Relaxed structures from a DFT study of Mg on Ga's site at the As core of the 30° Shockley partial in GaAs (F-43m)

They can include metastable forms and reference structures, such as a clean host or a free molecule. Learned potentials proposed many of the starting structures, and made any amorphous part.

The defect in the dipole's cell (As288Ga287Mg, charge -1), relaxed in r2SCAN:
576
Lattice="21.4436 -19.6645 0.9696 20.3312 19.6645 -0.8532 0 0 16.0337" pbc="T T T"
As 12.495 9.423 -0.369
Ga 28.723 10.227 -0.284
As 17.191 6.13 -0.187
As 24.148 6.121 -0.153
Ga 19.51 6.938 -0.155
Ga 26.454 6.937 -0.205
As 19.487 9.393 -0.166
As 26.425 9.387 -0.208
Ga 14.83 10.222 -0.238
Ga 21.802 10.206 -0.159
As 14.857 12.682 -0.209
Ga 17.242 3.674 -0.123
Ga 24.212 3.669 -0.099
As 21.805 12.661 -0.123
Ga 17.189 13.49 -0.134
Ga 24.114 13.478 -0.149
As 24.139 15.932 -0.076
Ga 15.205 0.383 0.026
Ga 22.021 0.397 0.047
As 17.253 15.945 -0.048
Ga 19.584 16.778 -0.02
As 12.99 -0.472 0.131
As 17.559 -3.686 0.219
Ga 26.859 -2.855 0.236
Ga 12.997 -2.901 0.282
As 31.643 -3.58 0.393
Ga 10.733 -6.294 0.477
Ga 31.623 -6.062 0.491
As 10.765 -3.891 0.489
As 8.394 -7.007 0.601
Ga 6.103 -2.894 0.726
As 6.117 -0.421 0.847
Ga 34 -2.804 0.859
Ga 3.889 0.444 0.957
As 41.225 -0.423 1.097
Ga 38.936 0.411 1.159
As 4.218 2.885 1.199
As 34.162 -0.363 1.278
Ga 6.588 3.679 1.268
As 6.639 6.142 1.365
Ga 34.489 3.748 1.506
As 34.527 6.189 1.537
Ga 8.981 6.942 1.549
As 11.377 2.924 1.606
Ga 11.328 10.261 1.612
As 32.189 2.996 1.675
As 13.697 6.158 1.711
Ga 29.907 6.997 1.673
As 29.891 9.435 1.696
As 9.576 -0.63 1.8
Ga 13.696 3.703 1.766
Ga 27.676 3.679 1.849
As 27.62 6.135 1.79
Ga 16.019 6.958 1.8
As 16.004 9.413 1.781
As 22.956 9.384 1.842
Ga 18.328 10.218 1.836
Ga 25.266 10.197 1.805
As 25.257 12.645 1.836
As 18.422 2.851 1.905
As 25.379 2.856 1.909
Ga 20.733 3.665 1.918
As 20.673 6.119 1.859
Ga 22.985 6.932 1.851
As 18.342 12.673 1.873
Ga 20.662 13.489 1.893
As 23.219 -0.421 2.048
As 30.042 -0.405 1.954
Ga 25.517 0.403 2.008
As 20.712 15.944 1.977
Ga 23.029 16.775 1.958
As 16.262 -0.416 2.119
Ga 18.557 0.4 2.072
As 18.731 -16.79 2.208
Ga 21.043 -15.959 2.174
As 21.042 -3.686 2.193
Ga 16.398 -2.866 2.224
Ga 23.353 -2.871 2.192
Mg 11.822 0.48 2.163
As 21.109 -13.504 2.251
Ga 16.499 -12.671 2.313
Ga 23.43 -12.686 2.259
As 16.504 -10.223 2.338
As 23.452 -10.229 2.289
Ga 18.812 -9.406 2.292
Ga 25.776 -9.413 2.33
As 18.789 -6.955 2.278
As 25.768 -6.956 2.305
Ga 21.1 -6.139 2.259
As 14.108 -3.701 2.321
As 28.051 -3.674 2.283
Ga 30.372 -2.817 2.319
Ga 14.156 -6.148 2.359
Ga 28.092 -6.13 2.376
Ga 9.539 -2.995 2.41
Ga 32.17 0.656 2.376
As 30.446 -10.245 2.479
Ga 11.877 -9.437 2.47
As 11.863 -6.998 2.502
As 32.793 -6.927 2.532
Ga 7.228 -6.208 2.619
As 7.243 -3.772 2.675
Ga 7.501 0.371 2.727
Ga 35.135 -6.146 2.754
As 35.191 -3.689 2.841
Ga 37.547 -2.889 2.936
As 2.833 -0.425 2.974
Ga 0.551 0.418 3.036
As 37.79 -0.436 3.145
Ga 35.508 0.368 3.243
As 7.795 2.806 3.252
As 35.616 2.856 3.46
Ga 10.166 3.617 3.562
As 10.152 6.1 3.598
Ga 33.379 6.99 3.562
As 12.493 9.413 3.645
Ga 31.082 3.848 3.69
As 31.049 6.262 3.68
Ga 12.489 6.936 3.691
Ga 28.735 10.223 3.721
As 14.897 2.836 3.82
As 28.839 2.863 3.841
As 17.182 6.118 3.82
Ga 26.461 6.947 3.8
As 19.486 9.39 3.842
As 26.43 9.397 3.798
Ga 14.825 10.224 3.773
As 14.847 12.687 3.804
As 21.912 2.851 3.93
Ga 17.223 3.657 3.883
Ga 24.213 3.669 3.907
As 24.155 6.123 3.853
Ga 19.503 6.932 3.855
Ga 21.803 10.207 3.85
As 21.816 12.664 3.885
Ga 17.179 13.49 3.88
Ga 24.13 13.485 3.858
As 24.181 15.944 3.932
Ga 22.056 0.4 4.041
Ga 28.912 0.382 3.979
As 17.235 15.945 3.973
Ga 19.564 16.774 3.994
As 19.765 -0.42 4.064
As 26.627 -0.42 4.056
Ga 15.041 0.379 4.123
As 22.185 -16.784 4.172
Ga 17.579 -15.965 4.231
Ga 24.516 -15.955 4.181
As 17.576 -3.693 4.222
As 24.53 -3.691 4.22
Ga 19.875 -2.871 4.188
As 17.641 -13.507 4.299
As 24.587 -13.499 4.266
Ga 19.951 -12.685 4.263
Ga 26.921 -12.686 4.328
As 19.967 -10.229 4.293
As 26.952 -10.222 4.348
Ga 22.283 -9.412 4.289
As 15.328 -6.968 4.346
As 22.266 -6.957 4.272
Ga 17.63 -6.143 4.284
Ga 24.586 -6.145 4.294
Ga 26.847 -2.863 4.252
As 12.765 -0.505 4.311
As 13.05 -10.241 4.441
Ga 15.35 -9.413 4.354
As 29.297 -6.926 4.406
As 31.659 -3.579 4.398
Ga 12.962 -2.908 4.355
Ga 29.284 -9.399 4.456
Ga 10.671 -6.136 4.494
Ga 31.629 -6.061 4.498
As 10.64 -3.666 4.5
As 8.384 -6.997 4.607
Ga 6.172 -2.905 4.725
As 6.415 -0.442 4.814
Ga 34.04 -2.843 4.852
Ga 4.096 0.413 4.937
Ga 32.256 0.651 4.859
As 41.153 -0.426 5.128
Ga 38.866 0.414 5.202
As 4.252 2.872 5.198
Ga 6.606 3.67 5.245
As 34.38 -0.43 5.274
As 6.648 6.136 5.362
Ga 34.51 3.753 5.485
As 34.535 6.192 5.545
As 32.227 2.976 5.638
Ga 8.983 6.946 5.558
Ga 11.327 10.261 5.621
As 11.382 2.762 5.689
As 13.672 6.107 5.725
Ga 29.901 7.005 5.711
As 29.889 9.44 5.717
Ga 13.711 3.636 5.798
Ga 27.667 3.684 5.827
As 27.615 6.139 5.799
Ga 16.001 6.93 5.807
As 15.994 9.392 5.786
As 22.959 9.385 5.85
Ga 18.321 10.205 5.842
Ga 25.268 10.197 5.814
As 30.243 -0.348 5.947
As 18.429 2.852 5.907
As 25.372 2.856 5.917
Ga 20.739 3.667 5.922
As 20.677 6.121 5.865
Ga 22.989 6.933 5.856
As 25.259 12.646 5.851
As 18.342 12.662 5.877
Ga 20.662 13.485 5.896
Ga 25.48 0.403 6.046
As 20.718 15.941 5.975
Ga 23.035 16.779 5.952
As 16.326 -0.428 6.078
As 23.192 -0.423 6.074
Ga 18.605 0.403 6.052
As 18.717 -16.789 6.22
Ga 21.034 -15.958 6.186
As 21.04 -3.689 6.207
Ga 16.415 -2.879 6.222
Ga 23.35 -2.873 6.204
As 21.103 -13.502 6.26
Ga 16.505 -12.669 6.319
Ga 23.424 -12.679 6.268
As 23.452 -10.222 6.296
Ga 18.813 -9.407 6.304
Ga 25.778 -9.407 6.34
As 18.789 -6.956 6.291
As 25.776 -6.947 6.313
Ga 21.099 -6.141 6.271
As 14.136 -3.746 6.322
As 28.074 -3.655 6.287
Ga 30.4 -2.781 6.317
Ga 11.674 0.359 6.315
As 16.505 -10.221 6.35
Ga 11.876 -9.444 6.446
As 11.866 -7.007 6.443
Ga 14.171 -6.184 6.367
Ga 28.103 -6.116 6.382
As 30.447 -10.244 6.49
As 32.789 -6.927 6.544
Ga 7.231 -6.212 6.637
Ga 9.536 -3.01 6.626
As 7.232 -3.773 6.72
Ga 35.13 -6.145 6.775
As 35.175 -3.686 6.878
As 2.871 -0.418 6.912
Ga 7.367 0.426 6.941
Ga 37.527 -2.878 6.957
Ga 0.583 0.419 6.991
As 37.706 -0.418 7.201
As 9.536 -0.617 7.267
Ga 35.411 0.444 7.334
As 7.762 2.85 7.279
As 35.6 2.901 7.481
Ga 10.158 3.594 7.608
As 10.153 6.08 7.595
Ga 33.372 6.994 7.569
Ga 31.084 3.729 7.675
As 31.069 6.181 7.679
Ga 12.487 6.93 7.699
As 12.492 9.407 7.651
Ga 28.724 10.226 7.733
As 14.944 2.846 7.843
As 28.812 2.887 7.838
As 17.191 6.128 7.828
Ga 26.455 6.937 7.811
As 26.426 9.388 7.809
Ga 14.827 10.213 7.779
As 14.854 12.675 7.809
Ga 29 0.443 7.911
As 21.909 2.85 7.941
Ga 17.254 3.675 7.893
Ga 24.213 3.67 7.917
As 24.149 6.122 7.863
Ga 19.51 6.938 7.863
As 19.487 9.392 7.851
Ga 21.803 10.206 7.858
As 21.806 12.661 7.894
Ga 17.186 13.486 7.883
Ga 24.117 13.478 7.868
As 24.141 15.932 7.942
As 26.701 -0.406 8.031
As 17.252 15.942 7.97
Ga 19.583 16.776 7.997
As 19.736 -0.419 8.09
Ga 15.224 0.407 8.08
Ga 22.031 0.398 8.065
As 22.194 -16.785 8.171
Ga 17.58 -15.962 8.246
Ga 24.525 -15.958 8.178
As 17.569 -3.692 8.238
As 24.542 -3.684 8.225
Ga 19.87 -2.87 8.2
As 12.983 -0.462 8.217
As 17.64 -13.505 8.31
As 24.588 -13.502 8.266
Ga 19.951 -12.685 8.274
Ga 26.924 -12.697 8.328
As 19.971 -10.229 8.301
Ga 22.286 -9.41 8.298
As 22.274 -6.956 8.279
Ga 17.624 -6.144 8.297
Ga 24.592 -6.138 8.3
Ga 12.998 -2.923 8.325
Ga 26.86 -2.854 8.251
As 26.951 -10.23 8.355
Ga 15.343 -9.422 8.369
As 15.321 -6.976 8.369
As 29.292 -6.928 8.417
As 31.642 -3.581 8.41
As 13.029 -10.223 8.451
Ga 29.282 -9.402 8.465
Ga 10.735 -6.304 8.494
Ga 31.622 -6.063 8.509
As 10.762 -3.896 8.503
As 8.395 -7.006 8.617
Ga 6.107 -2.901 8.739
Ga 33.999 -2.805 8.876
As 6.147 -0.427 8.872
Ga 3.909 0.44 8.979
As 41.224 -0.425 9.114
Ga 38.935 0.41 9.176
As 4.223 2.884 9.217
As 34.161 -0.364 9.294
Ga 6.589 3.683 9.278
As 6.638 6.143 9.38
Ga 34.488 3.747 9.522
As 34.527 6.187 9.554
Ga 8.985 6.928 9.565
Ga 11.327 10.255 9.629
As 11.424 2.805 9.693
As 32.189 2.996 9.691
As 13.685 6.127 9.732
Ga 29.908 6.998 9.69
As 29.892 9.436 9.714
As 9.588 -0.623 9.792
Ga 13.741 3.666 9.808
As 27.621 6.136 9.807
Ga 16.013 6.941 9.818
As 15.998 9.4 9.798
Ga 25.27 10.203 9.822
As 18.431 2.854 9.923
As 25.38 2.857 9.925
Ga 20.741 3.668 9.934
Ga 27.677 3.68 9.866
As 20.677 6.122 9.876
Ga 22.989 6.936 9.868
As 22.96 9.389 9.859
Ga 18.323 10.211 9.853
As 18.34 12.668 9.89
As 25.265 12.654 9.854
Ga 20.66 13.486 9.909
As 30.041 -0.404 9.97
Ga 25.524 0.405 10.025
As 20.712 15.942 9.993
Ga 23.029 16.774 9.976
As 16.287 -0.418 10.141
As 23.228 -0.42 10.064
Ga 11.771 0.394 10.126
Ga 18.581 0.405 10.091
As 18.731 -16.791 10.225
Ga 21.043 -15.96 10.191
As 21.05 -3.689 10.21
Ga 16.413 -2.871 10.242
Ga 23.359 -2.871 10.209
As 21.107 -13.505 10.267
Ga 16.501 -12.677 10.33
Ga 23.427 -12.686 10.275
As 23.45 -10.229 10.305
Ga 18.815 -9.411 10.309
Ga 25.774 -9.413 10.345
As 18.795 -6.959 10.295
As 25.767 -6.955 10.321
Ga 21.105 -6.141 10.276
As 14.122 -3.711 10.344
As 28.05 -3.671 10.299
Ga 30.372 -2.816 10.335
As 16.508 -10.231 10.357
Ga 14.161 -6.162 10.38
Ga 28.09 -6.126 10.391
Ga 9.564 -3.01 10.437
Ga 32.169 0.656 10.393
As 30.447 -10.256 10.494
Ga 11.879 -9.44 10.488
As 11.864 -6.999 10.521
As 32.792 -6.932 10.548
Ga 7.238 -6.198 10.636
As 7.255 -3.755 10.692
Ga 35.134 -6.149 10.771
Ga 7.497 0.413 10.764
As 35.189 -3.691 10.858
Ga 37.546 -2.89 10.952
As 2.836 -0.425 10.989
Ga 0.552 0.419 11.05
As 37.787 -0.437 11.161
Ga 35.506 0.367 11.259
As 7.798 2.829 11.274
As 35.616 2.856 11.477
Ga 10.178 3.583 11.626
As 10.16 6.075 11.603
Ga 33.379 6.989 11.579
Ga 31.082 3.848 11.707
As 31.05 6.262 11.698
Ga 12.49 6.93 11.711
As 12.492 9.407 11.66
Ga 28.738 10.227 11.738
As 17.186 6.122 11.839
Ga 26.463 6.95 11.817
As 26.433 9.4 11.815
Ga 14.824 10.22 11.79
As 14.846 12.683 11.82
As 14.923 2.85 11.859
As 21.916 2.853 11.949
As 28.839 2.863 11.858
Ga 17.247 3.666 11.908
Ga 24.217 3.672 11.924
As 24.158 6.126 11.87
Ga 19.507 6.936 11.872
As 19.488 9.392 11.859
Ga 21.806 10.209 11.867
As 21.818 12.667 11.901
Ga 17.178 13.488 11.896
Ga 24.132 13.488 11.876
As 24.184 15.947 11.948
Ga 28.913 0.383 11.996
As 17.233 15.944 11.989
Ga 19.562 16.774 12.01
As 19.783 -0.421 12.078
As 26.628 -0.418 12.075
Ga 15.055 0.403 12.111
Ga 22.07 0.402 12.057
As 22.185 -16.784 12.188
Ga 17.579 -15.967 12.248
Ga 24.516 -15.954 12.197
As 17.584 -3.696 12.24
As 24.532 -3.691 12.238
Ga 19.883 -2.872 12.204
As 12.727 -0.43 12.238
As 17.641 -13.509 12.318
As 24.585 -13.498 12.282
Ga 19.951 -12.686 12.281
Ga 26.917 -12.683 12.342
As 19.968 -10.23 12.311
Ga 22.284 -9.412 12.307
As 22.268 -6.958 12.29
Ga 17.636 -6.146 12.3
Ga 24.587 -6.144 12.311
Ga 12.945 -2.88 12.335
Ga 26.848 -2.862 12.27
As 26.95 -10.22 12.362
Ga 15.354 -9.42 12.37
As 15.336 -6.977 12.362
As 29.296 -6.922 12.418
As 31.659 -3.577 12.413
As 13.051 -10.242 12.459
Ga 29.282 -9.393 12.465
Ga 10.676 -6.136 12.513
Ga 31.628 -6.06 12.512
As 10.64 -3.659 12.532
As 8.387 -6.991 12.626
Ga 6.175 -2.899 12.746
As 6.418 -0.434 12.837
Ga 34.04 -2.842 12.869
Ga 32.256 0.651 12.876
Ga 4.093 0.417 12.953
As 41.149 -0.426 13.14
Ga 38.863 0.414 13.216
As 4.249 2.875 13.215
As 34.379 -0.429 13.29
Ga 6.599 3.679 13.278
As 6.646 6.145 13.374
Ga 34.51 3.753 13.502
As 34.535 6.192 13.563
Ga 8.98 6.961 13.553
Ga 11.327 10.266 13.633
As 11.376 2.782 13.732
As 32.227 2.976 13.655
As 13.673 6.111 13.745
Ga 29.902 7.007 13.728
As 29.89 9.442 13.734
Ga 13.714 3.641 13.831
Ga 27.668 3.685 13.845
As 27.615 6.14 13.816
Ga 16.003 6.933 13.827
As 15.995 9.394 13.803
Ga 25.269 10.198 13.832
As 18.436 2.855 13.931
As 25.372 2.857 13.936
Ga 20.744 3.669 13.942
As 20.679 6.122 13.882
Ga 22.991 6.934 13.873
As 22.959 9.387 13.866
Ga 18.322 10.206 13.86
As 25.258 12.647 13.868
As 18.342 12.663 13.894
Ga 20.662 13.485 13.913
As 30.243 -0.348 13.965
As 20.717 15.942 13.99
Ga 23.034 16.781 13.969
As 16.33 -0.425 14.066
As 23.194 -0.423 14.094
Ga 18.608 0.405 14.051
Ga 25.481 0.404 14.065
As 18.716 -16.789 14.238
Ga 21.033 -15.957 14.202
As 21.041 -3.689 14.226
Ga 16.411 -2.876 14.23
Ga 23.35 -2.873 14.222
As 21.103 -13.502 14.278
Ga 16.506 -12.669 14.337
Ga 23.424 -12.678 14.286
As 23.452 -10.222 14.314
Ga 18.814 -9.406 14.321
As 18.79 -6.955 14.31
As 25.777 -6.947 14.33
Ga 21.1 -6.141 14.288
As 14.127 -3.728 14.308
As 28.075 -3.654 14.304
Ga 30.401 -2.78 14.334
Ga 11.639 0.374 14.33
As 16.506 -10.221 14.369
Ga 25.779 -9.406 14.357
Ga 14.169 -6.17 14.364
Ga 28.104 -6.116 14.398
As 30.445 -10.233 14.491
Ga 11.877 -9.442 14.462
As 11.868 -7.004 14.461
As 32.789 -6.923 14.557
Ga 7.23 -6.209 14.656
As 7.228 -3.772 14.74
Ga 9.526 -2.997 14.661
Ga 35.13 -6.143 14.79
As 35.175 -3.685 14.893
As 2.86 -0.416 14.922
Ga 37.527 -2.877 14.973
Ga 0.576 0.421 15.002
Ga 7.362 0.436 14.968
As 37.706 -0.418 15.218
As 9.514 -0.616 15.31
As 7.762 2.866 15.298
Ga 35.412 0.445 15.35
As 35.6 2.902 15.498
Ga 10.145 3.677 15.624
As 10.141 6.14 15.589
Ga 33.372 6.996 15.586
Ga 31.084 3.73 15.692
As 31.069 6.182 15.695
Ga 12.487 6.95 15.714
Ga 28.999 0.443 15.929
As 14.936 2.839 15.865
As 28.812 2.887 15.856
As 26.7 -0.407 16.05
As 21.908 2.85 15.961
As 19.722 -0.417 16.103
As 22.192 -16.784 16.187
Ga 24.523 -15.956 16.196
As 24.541 -3.684 16.243
Ga 19.861 -2.868 16.214
Ga 17.58 -15.96 16.264
As 17.64 -13.504 16.328
As 24.59 -13.5 16.282
Ga 19.952 -12.684 16.292
Ga 26.926 -12.695 16.347
As 19.971 -10.228 16.32
Ga 22.287 -9.41 16.316
As 22.273 -6.955 16.298
Ga 17.618 -6.138 16.311
Ga 24.592 -6.139 16.318
As 26.953 -10.229 16.371
Ga 15.339 -9.411 16.382
As 15.313 -6.963 16.377
As 29.293 -6.928 16.432
As 13.029 -10.221 16.467
Ga 29.283 -9.402 16.478
